Relaxed structures: Pm-3m MgAu(111) on Pa-3 RuTe2(111)

4 cells of MgAu(111) on 1 of RuTe2(111), with [1-10] along [10-1]; the film is strained by −1.4% and −1.4% in the plane and +1.1% along its normal. The learned potential PET-MAD placed the film on the substrate, for up to three pairs of terminations. DFT then relaxed up to 6 Å on each side of the interface, with the rest of the substrate held and the rest of the film rigid, and the same atoms of each slab alone.

The interface (28 Au, 28 Mg, 24 Ru and 48 Te atoms), relaxed in r2SCAN+rVV10:
128
Lattice="9.0749 0 0 -4.5375 7.8591 0 0 0 48" pbc="T T F"
Te 2.748 0.969 6.648
Te 6.856 1.879 6.654
Te 4.003 4.989 6.658
Te 0.001 5.24 7.36
Ru 4.535 2.616 7.869
Ru 0.043 2.588 7.952
Ru -2.313 6.524 7.952
Ru 2.272 6.61 7.951
Te -4.535 7.857 8.386
Te 5.633 0.664 9.261
Te 2.293 2.647 9.254
Te 5.686 4.546 9.255
Te -1.074 3.244 10.17
Te 2.266 5.306 10.164
Te -1.191 7.167 10.169
Te 0 0.002 11.174
Ru 2.269 1.31 11.567
Ru 6.806 1.31 11.567
Ru 0 5.239 11.567
Ru 4.537 5.239 11.567
Te 4.537 2.62 12.009
Te 1.151 3.284 12.949
Te -2.269 5.22 12.949
Te 1.118 7.214 12.949
Te 2.269 0.019 13.889
Te 7.924 1.955 13.889
Te 3.42 5.885 13.889
Te 4.537 2.62 14.829
Ru 0 0 15.272
Ru 4.537 0 15.272
Ru -2.269 3.93 15.272
Ru 2.269 3.93 15.272
Te 0 5.239 15.714
Te 1.118 1.974 16.654
Te -3.386 5.904 16.654
Te 2.269 7.84 16.654
Te 3.42 0.645 17.594
Te 6.806 2.639 17.594
Te 3.386 4.575 17.594
Te 0 5.239 18.534
Ru 0 2.62 18.976
Ru 4.537 2.62 18.976
Ru -2.269 6.549 18.976
Ru 2.269 6.549 18.976
Te 0 0 19.419
Te 5.688 0.665 20.359
Te 2.269 2.6 20.359
Te 5.655 4.594 20.359
Te -1.118 3.265 21.299
Te 2.269 5.259 21.299
Te -1.151 7.195 21.299
Te 0 0 22.239
Ru 2.264 1.298 22.687
Ru 6.822 1.308 22.688
Ru 0.002 5.238 22.729
Ru 4.533 5.251 22.69
Te 4.539 2.619 22.991
Te 1.245 3.35 24.116
Te -2.252 5.11 24.119
Te 1.014 7.259 24.118
Te -1.019 1.943 24.948
Te -2.339 7.775 24.95
Te 3.37 6.003 24.954
Te 4.542 2.615 25.749
Ru 0.006 0.002 26.413
Ru 4.328 0.16 26.405
Ru 6.777 3.661 26.396
Ru 2.521 4.032 26.395
Te 0.005 5.234 27.23
Te 2.048 1.51 27.649
Te 6.757 1.02 27.65
Te 4.823 5.327 27.654
Mg -2.117 3.852 29.185
Mg 2.247 4.101 29.189
Mg -0.135 7.78 29.195
Mg -0.002 0.005 29.299
Au -0.031 5.256 30.338
Au 6.766 1.315 30.465
Au 2.223 1.352 30.459
Au 4.518 5.27 30.469
Mg -0.029 2.639 31.297
Mg 4.517 2.635 31.274
Mg -2.277 6.57 31.29
Mg 2.248 6.554 31.294
Au 4.529 0.017 32.047
Au 2.249 3.932 32.047
Au 6.778 3.95 32.046
Au 9.06 0.017 32.12
Mg -0.032 5.263 33.125
Mg 2.246 1.337 33.169
Mg 6.767 1.336 33.174
Mg 4.504 5.257 33.175
Au -0.043 2.655 34.078
Au 4.5 2.651 34.094
Au -2.296 6.577 34.07
Au 2.224 6.569 34.072
Mg 4.514 0.02 35.019
Mg 9.052 0.02 35.019
Mg 2.245 3.95 35.019
Mg 6.783 3.95 35.019
Au 2.245 1.33 35.969
Au 6.783 1.33 35.969
Au -0.023 5.259 35.969
Au 4.514 5.259 35.969
Mg -0.023 2.64 36.934
Mg 4.515 2.64 36.934
Mg -2.291 6.569 36.934
Mg 2.246 6.569 36.934
Au 4.514 0.019 37.863
Au 9.051 0.019 37.863
Au 2.245 3.949 37.863
Au 6.782 3.949 37.863
Mg 2.245 1.33 38.747
Mg 6.783 1.33 38.747
Mg -0.023 5.259 38.747
Mg 4.514 5.259 38.747
Au -0.023 2.639 39.835
Au 4.514 2.639 39.835
Au -2.292 6.569 39.835
Au 2.246 6.569 39.835
Mg 4.516 0.019 40.759
Mg 9.053 0.019 40.759
Mg 2.247 3.949 40.759
Mg 6.784 3.949 40.759
Au 2.247 1.328 41.383
Au 6.784 1.328 41.383
Au -0.022 5.257 41.383
Au 4.516 5.257 41.383

The strained slab of Pm-3m MgAu(111) alone (28 Au and 28 Mg atoms), relaxed in r2SCAN+rVV10:
56
Lattice="9.0749 0 0 -4.5375 7.8591 0 0 0 25.6" pbc="T T F"
Mg 4.499 0.031 6.799
Mg 9.037 0.031 6.799
Mg 2.231 3.961 6.799
Mg 6.768 3.961 6.799
Au 2.2 1.359 7.697
Au 6.737 1.359 7.696
Au -0.069 5.288 7.698
Au 4.469 5.288 7.698
Mg -0.045 2.654 8.591
Mg 4.493 2.654 8.591
Mg -2.314 6.584 8.591
Mg 2.224 6.585 8.591
Au 4.519 0.018 9.636
Au 9.057 0.019 9.636
Au 2.251 3.949 9.635
Au 6.788 3.948 9.635
Mg 2.243 1.333 10.528
Mg 6.781 1.332 10.527
Mg -0.025 5.262 10.528
Mg 4.512 5.262 10.528
Au -0.039 2.65 11.429
Au 4.499 2.65 11.429
Au -2.307 6.58 11.428
Au 2.23 6.579 11.429
Mg -0.005 0.01 12.438
Mg 4.532 0.01 12.438
Mg -2.274 3.94 12.438
Mg 2.264 3.94 12.438
Au 2.264 1.32 13.388
Au 6.801 1.32 13.388
Au -0.005 5.25 13.388
Au 4.532 5.25 13.388
Mg -0.005 2.63 14.353
Mg 4.533 2.63 14.353
Mg -2.273 6.56 14.353
Mg 2.264 6.56 14.353
Au -0.006 0.01 15.282
Au 4.532 0.01 15.282
Au -2.274 3.939 15.282
Au 2.263 3.939 15.282
Mg 2.264 1.32 16.166
Mg 6.801 1.32 16.166
Mg -0.005 5.25 16.166
Mg 4.532 5.25 16.166
Au -0.005 2.63 17.254
Au 4.533 2.63 17.254
Au -2.273 6.559 17.254
Au 2.264 6.559 17.254
Mg -0.004 0.009 18.178
Mg 4.534 0.009 18.178
Mg -2.272 3.939 18.178
Mg 2.265 3.939 18.178
Au 2.265 1.318 18.802
Au 6.803 1.318 18.802
Au -0.004 5.248 18.802
Au 4.534 5.248 18.802

The interface (28 Au, 28 Mg, 24 Ru and 48 Te atoms), relaxed in r2SCAN+rVV10:
128
Lattice="9.0749 0 0 -4.5375 7.8591 0 0 0 50.4" pbc="T T F"
Te 5.974 0.537 7.518
Te 3.188 0.649 7.95
Te 3.909 4.908 8.149
Te -0.008 5.193 8.921
Ru 4.409 2.576 9.41
Ru -2.262 6.506 9.447
Ru 2.209 6.644 9.388
Ru 0.085 2.693 9.573
Te 0.005 0.081 9.75
Te 5.649 4.543 10.747
Te 5.65 0.698 10.814
Te 2.282 2.634 10.795
Te -1.097 3.257 11.745
Te 2.275 5.318 11.699
Te -1.184 7.161 11.689
Te 4.536 7.851 12.63
Ru 2.269 1.31 13.097
Ru 6.806 1.31 13.097
Ru 0 5.239 13.097
Ru 4.537 5.239 13.097
Te 4.537 2.62 13.54
Te 1.151 3.284 14.479
Te -2.269 5.22 14.479
Te 1.118 7.214 14.479
Te 2.269 0.019 15.419
Te 7.924 1.955 15.419
Te 3.42 5.885 15.419
Te 4.537 2.62 16.359
Ru 0 0 16.802
Ru 4.537 0 16.802
Ru -2.269 3.93 16.802
Ru 2.269 3.93 16.802
Te 0 5.239 17.244
Te 1.118 1.974 18.184
Te -3.386 5.904 18.184
Te 2.269 7.84 18.184
Te 3.42 0.645 19.124
Te 6.806 2.639 19.124
Te 3.386 4.575 19.124
Te 0 5.239 20.064
Ru 0 2.62 20.506
Ru 4.537 2.62 20.506
Ru -2.269 6.549 20.506
Ru 2.269 6.549 20.506
Te 0 0 20.949
Te 5.688 0.665 21.889
Te 2.269 2.6 21.889
Te 5.655 4.594 21.889
Te -1.118 3.265 22.829
Te 2.269 5.259 22.829
Te -1.151 7.195 22.829
Te 0 0 23.769
Ru 2.264 1.298 24.217
Ru 6.821 1.308 24.218
Ru 4.532 5.251 24.22
Ru 0.001 5.238 24.259
Te 4.539 2.619 24.521
Te 1.244 3.349 25.647
Te -2.253 5.109 25.649
Te 1.014 7.258 25.648
Te -1.02 1.942 26.479
Te 3.368 6.002 26.484
Te -2.341 7.775 26.48
Te 4.54 2.614 27.28
Ru 0.005 0 27.943
Ru 4.327 0.159 27.935
Ru 6.775 3.659 27.926
Ru 2.519 4.031 27.925
Te 0.001 5.232 28.761
Te 6.753 1.018 29.18
Te 2.045 1.508 29.18
Te 4.819 5.325 29.185
Mg -2.128 3.846 30.717
Mg 2.236 4.096 30.72
Mg -0.143 7.774 30.725
Mg 9.064 0 30.829
Au -0.043 5.25 31.869
Au 2.21 1.345 31.99
Au 6.753 1.307 31.995
Au 4.505 5.263 32
Mg -0.042 2.632 32.828
Mg 4.504 2.628 32.805
Mg 2.236 6.547 32.826
Mg -2.289 6.563 32.821
Au 4.516 0.009 33.576
Au 9.047 0.01 33.65
Au 2.235 3.924 33.579
Au 6.764 3.942 33.578
Mg 2.232 1.328 34.7
Mg 6.753 1.327 34.705
Mg 4.49 5.25 34.706
Mg -0.046 5.256 34.656
Au -0.058 2.647 35.608
Au 4.485 2.643 35.624
Au -2.311 6.569 35.602
Au 2.209 6.56 35.603
Mg 4.5 0.012 36.55
Mg 9.037 0.012 36.55
Mg 2.231 3.941 36.55
Mg 6.768 3.941 36.55
Au 2.231 1.321 37.5
Au 6.768 1.321 37.5
Au -0.038 5.251 37.5
Au 4.5 5.251 37.5
Mg -0.037 2.631 38.465
Mg 4.5 2.631 38.465
Mg -2.306 6.561 38.465
Mg 2.231 6.561 38.465
Au 4.499 0.011 39.394
Au 9.036 0.011 39.394
Au 2.23 3.94 39.394
Au 6.768 3.94 39.394
Mg 2.231 1.321 40.277
Mg 6.768 1.321 40.277
Mg -0.038 5.251 40.277
Mg 4.5 5.251 40.277
Au -0.038 2.631 41.366
Au 4.5 2.631 41.366
Au -2.306 6.561 41.366
Au 2.231 6.561 41.366
Mg 4.501 0.011 42.29
Mg 9.038 0.011 42.29
Mg 2.232 3.94 42.29
Mg 6.77 3.94 42.29
Au 2.232 1.319 42.914
Au 6.77 1.319 42.914
Au -0.036 5.249 42.914
Au 4.501 5.249 42.914

The interface (28 Au, 28 Mg, 24 Ru and 48 Te atoms), relaxed in r2SCAN+rVV10:
128
Lattice="9.0749 0 0 -4.5375 7.8591 0 0 0 48" pbc="T T F"
Te 2.748 0.969 6.626
Te 6.856 1.879 6.632
Te 4.003 4.989 6.636
Te 0.001 5.24 7.338
Ru 4.535 2.616 7.847
Ru 0.043 2.588 7.93
Ru -2.313 6.524 7.93
Ru 2.272 6.61 7.929
Te -4.535 7.857 8.364
Te 5.633 0.664 9.239
Te 2.293 2.647 9.232
Te 5.686 4.546 9.232
Te -1.074 3.244 10.148
Te 2.266 5.306 10.142
Te -1.191 7.167 10.147
Te 0 0.002 11.151
Ru 2.269 1.31 11.545
Ru 6.806 1.31 11.545
Ru 0 5.239 11.545
Ru 4.537 5.239 11.545
Te 4.537 2.62 11.987
Te 1.151 3.284 12.927
Te -2.269 5.22 12.927
Te 1.118 7.214 12.927
Te 2.269 0.019 13.867
Te 7.924 1.955 13.867
Te 3.42 5.885 13.867
Te 4.537 2.62 14.807
Ru 0 0 15.249
Ru 4.537 0 15.249
Ru -2.269 3.93 15.249
Ru 2.269 3.93 15.249
Te 0 5.239 15.692
Te 1.118 1.974 16.632
Te -3.386 5.904 16.632
Te 2.269 7.84 16.632
Te 3.42 0.645 17.572
Te 6.806 2.639 17.572
Te 3.386 4.575 17.572
Te 0 5.239 18.512
Ru 0 2.62 18.954
Ru 4.537 2.62 18.954
Ru -2.269 6.549 18.954
Ru 2.269 6.549 18.954
Te 0 0 19.397
Te 5.688 0.665 20.337
Te 2.269 2.6 20.337
Te 5.655 4.594 20.337
Te -1.118 3.265 21.277
Te 2.269 5.259 21.277
Te -1.151 7.195 21.277
Te 0 0 22.216
Ru 2.276 1.314 22.666
Ru 6.802 1.315 22.668
Ru 0.002 5.245 22.662
Ru 4.534 5.235 22.654
Te 4.54 2.622 23.134
Te 1.166 3.29 24.044
Te -2.267 5.203 24.013
Te 1.091 7.227 24.054
Te 2.268 0.005 24.947
Te 7.923 1.964 24.978
Te 3.396 5.878 24.954
Te 4.57 2.608 26.006
Ru 9.05 0 26.305
Ru 2.286 3.922 26.297
Ru -2.235 3.954 26.277
Ru -0.033 7.823 26.344
Te 0.013 5.224 26.796
Te 1.392 1.808 27.636
Te 5.607 5.875 27.609
Te 6.791 0.006 27.777
Au 6.983 2.657 28.663
Au -1.592 7.78 28.971
Au 4.311 4.06 29.147
Au 0.322 4.12 29.273
Mg 2.409 5.786 29.786
Mg 4.84 1.467 29.955
Mg -2.088 5.235 30.023
Mg 0.022 1.409 30.099
Au 2.426 2.87 30.907
Au 0.106 6.709 31.039
Au 4.696 6.739 31.197
Au 6.943 2.762 31.392
Mg 2.452 0.242 31.877
Mg 4.63 4.094 31.941
Mg 6.941 0.138 32.032
Mg 0.217 4.111 32.004
Au 0.193 1.483 32.931
Au 4.708 1.49 32.93
Au -2.121 5.418 32.854
Au 2.447 5.441 32.924
Mg 2.436 2.8 33.82
Mg 0.135 6.728 33.865
Mg 4.711 6.727 33.933
Mg 6.969 2.807 34.008
Au 2.429 0.18 34.825
Au 6.966 0.18 34.825
Au 0.16 4.11 34.825
Au 4.697 4.11 34.825
Mg 0.16 1.49 35.775
Mg 4.697 1.49 35.775
Mg -2.109 5.42 35.775
Mg 2.429 5.42 35.775
Au 2.428 2.799 36.735
Au 6.965 2.799 36.735
Au 0.159 6.729 36.735
Au 4.697 6.729 36.735
Mg 2.43 0.18 37.676
Mg 6.967 0.18 37.676
Mg 0.161 4.109 37.676
Mg 4.699 4.109 37.676
Au 0.159 1.489 38.581
Au 4.696 1.489 38.581
Au -2.11 5.418 38.581
Au 2.428 5.418 38.581
Mg 2.428 2.799 39.611
Mg 6.965 2.799 39.611
Mg 0.159 6.729 39.611
Mg 4.697 6.729 39.611
Au 2.43 0.179 40.513
Au 6.967 0.179 40.513
Au 0.161 4.109 40.513
Au 4.699 4.109 40.513
Mg 0.159 1.49 41.411
Mg 4.696 1.49 41.411
Mg -2.11 5.419 41.411
Mg 2.427 5.419 41.411

The strained slab of Pm-3m MgAu(111) alone (28 Au and 28 Mg atoms), relaxed in r2SCAN+rVV10:
56
Lattice="9.0749 0 0 -4.5375 7.8591 0 0 0 25.6" pbc="T T F"
Au 2.438 0.2 6.827
Au 6.974 0.2 6.827
Au 0.168 4.13 6.827
Au 4.705 4.13 6.827
Mg 0.166 1.511 7.332
Mg 4.703 1.512 7.333
Mg -2.104 5.441 7.333
Mg 2.434 5.441 7.333
Au 2.417 2.831 8.344
Au 6.956 2.831 8.345
Au 0.149 6.76 8.342
Au 4.687 6.761 8.345
Mg 2.438 0.199 9.445
Mg 6.975 0.199 9.445
Mg 0.169 4.13 9.445
Mg 4.707 4.129 9.445
Au 0.189 1.498 10.286
Au 4.727 1.498 10.288
Au -2.08 5.427 10.287
Au 2.458 5.427 10.287
Mg 2.444 2.815 11.23
Mg 6.982 2.815 11.23
Mg 0.176 6.745 11.229
Mg 4.713 6.745 11.23
Au 2.421 0.209 12.215
Au 6.958 0.209 12.215
Au 0.152 4.138 12.215
Au 4.689 4.138 12.215
Mg 0.152 1.519 13.165
Mg 4.689 1.519 13.165
Mg -2.117 5.448 13.165
Mg 2.421 5.448 13.165
Au 2.42 2.828 14.125
Au 6.957 2.828 14.125
Au 0.151 6.758 14.125
Au 4.689 6.758 14.125
Mg 2.422 0.208 15.066
Mg 6.959 0.208 15.066
Mg 0.153 4.138 15.066
Mg 4.69 4.138 15.066
Au 0.151 1.518 15.97
Au 4.688 1.518 15.97
Au -2.118 5.447 15.97
Au 2.42 5.447 15.97
Mg 2.42 2.828 17.001
Mg 6.957 2.828 17.001
Mg 0.151 6.758 17.001
Mg 4.689 6.758 17.001
Au 2.422 0.208 17.903
Au 6.959 0.208 17.903
Au 0.153 4.138 17.903
Au 4.691 4.138 17.903
Mg 0.151 1.518 18.8
Mg 4.688 1.518 18.8
Mg -2.118 5.448 18.8
Mg 2.42 5.448 18.8
